Relaxed structures from a DFT study of hexafluoroacetylacetone (enol) adsorbed on bare anatase TiO2(101)

They can include metastable forms and reference structures, such as a clean host or a free molecule. Learned potentials proposed many of the starting structures, and made any amorphous part.

A slab (C5F6H2O98Ti48), relaxed in r2SCAN+rVV10 with the first 36 atoms held:
159
Lattice="11.3252 0 0 0 10.2475 0 0 0 34" pbc="T T F"
O 3.773 1.525 5
O 7.548 1.525 5
O 11.323 1.525 5
O 1.885 6.649 5
O 5.661 6.649 5
O 9.436 6.649 5
O 1.886 3.627 5.66
O 5.661 3.627 5.66
O 9.436 3.627 5.66
O 3.773 8.751 5.66
O 7.548 8.751 5.66
O 11.323 8.751 5.66
Ti 3.774 3.12 5.878
Ti 7.549 3.12 5.878
Ti 11.324 3.12 5.878
Ti 1.886 8.243 5.878
Ti 5.661 8.243 5.878
Ti 9.436 8.243 5.878
Ti 3.773 0.345 6.408
Ti 7.548 0.345 6.408
Ti 11.323 0.345 6.408
O 3.773 5.083 6.402
O 7.548 5.083 6.402
O 11.323 5.083 6.402
Ti 1.885 5.469 6.408
Ti 5.66 5.469 6.408
Ti 9.435 5.469 6.408
O 1.886 10.207 6.402
O 5.661 10.207 6.402
O 9.436 10.207 6.402
O 3.773 2.171 7.378
O 7.549 2.171 7.378
O 11.324 2.171 7.378
O 1.886 7.295 7.378
O 5.661 7.295 7.378
O 9.436 7.295 7.378
O 7.548 10.17 8.449
O 1.886 5.039 8.454
O 5.661 5.035 8.457
O 9.436 5.035 8.46
O -0.001 10.168 8.451
O 3.772 10.167 8.451
Ti 0 1.673 9.32
Ti 3.773 1.672 9.32
Ti 7.55 1.683 9.306
Ti 1.885 6.793 9.322
Ti 5.655 6.78 9.316
Ti 9.441 6.778 9.317
O 1.886 2.074 9.373
O 5.663 2.072 9.371
O 9.436 2.072 9.373
O 3.773 7.192 9.371
O 7.548 7.19 9.369
O 11.323 7.191 9.371
O 1.885 8.689 9.939
O 5.66 8.688 9.935
O 9.436 8.689 9.931
O 3.774 3.565 9.954
O 7.549 3.564 9.953
O 11.324 3.565 9.956
Ti 5.66 3.945 10.02
Ti 9.438 3.946 10.026
Ti 1.886 3.955 10
Ti 3.775 9.074 9.991
Ti 7.548 9.058 9.976
Ti 11.32 9.073 9.989
O 3.78 0.614 10.844
O 7.55 0.621 10.842
O 11.321 0.613 10.843
O 1.886 5.738 10.845
O 5.656 5.731 10.845
O 9.438 5.734 10.848
O 7.551 8.665 11.938
O 1.887 3.54 11.969
O 5.668 3.524 11.988
O 9.431 3.526 11.993
O 3.768 8.665 11.957
O 11.319 8.662 11.956
Ti 7.552 0.244 12.747
Ti 0.002 0.205 12.806
Ti 3.776 0.204 12.808
Ti 1.884 5.323 12.819
Ti 5.646 5.297 12.809
Ti 9.446 5.294 12.814
O 7.547 5.699 12.849
O 1.888 0.585 12.868
O 5.669 0.595 12.876
O 9.434 0.596 12.877
O 3.769 5.703 12.863
O 11.323 5.707 12.859
O 0.006 2.081 13.433
O 3.772 2.081 13.433
O 1.885 7.204 13.431
O 5.655 7.203 13.404
O 9.433 7.198 13.436
Ti 7.544 7.562 13.428
O 7.551 2.069 13.507
Ti 1.888 2.484 13.498
Ti 3.776 7.605 13.482
Ti 11.317 7.603 13.48
Ti 5.655 2.47 13.575
Ti 9.448 2.467 13.585
O 3.789 9.361 14.345
O 7.554 9.351 14.304
O 11.321 9.361 14.342
O 1.883 4.245 14.362
O 5.658 4.258 14.364
O 9.44 4.26 14.37
O 1.892 2.01 15.442
O 0.008 7.12 15.428
O 3.78 7.12 15.431
O 7.495 7.131 15.407
O 5.563 2.033 15.498
O 9.546 2.034 15.5
Ti 7.559 9.104 16.176
Ti 1.887 3.836 16.411
Ti 5.635 3.813 16.397
Ti 9.461 3.812 16.404
O 0.001 4.227 16.428
O 3.774 4.236 16.421
O 7.55 4.261 16.354
Ti 0.007 8.966 16.375
Ti 3.782 8.96 16.385
O 1.892 9.34 16.377
O 5.673 9.328 16.414
O 9.443 9.342 16.382
O 7.554 0.665 16.737
Ti 7.535 6.121 16.848
Ti 1.892 1.056 16.94
Ti 3.772 6.194 16.943
Ti 11.319 6.192 16.936
O 3.766 0.549 17.141
O 0.023 0.552 17.137
Ti 5.655 1.042 17.089
Ti 9.45 1.042 17.098
O 9.424 5.703 17.149
O 1.885 5.688 17.157
O 5.677 5.712 17.16
O 1.892 2.661 17.814
O 5.697 2.723 17.843
O 3.766 7.793 17.805
O 7.651 7.831 17.828
O 11.299 7.794 17.802
O 9.387 2.713 17.851
H 8.376 8.069 18.419
O 9.061 0.243 18.954
O 6.133 0.352 18.978
C 8.85 0.685 20.117
C 6.383 0.863 20.088
F 4.052 1.326 20.192
F 11.065 1.496 20.253
C 7.633 1 20.707
C 5.174 1.385 20.9
C 10.134 0.841 20.952
F 10.616 9.869 21.244
F 5.371 2.655 21.283
H 7.65 1.4 21.71
F 5.013 0.644 22.011
F 9.938 1.494 22.104
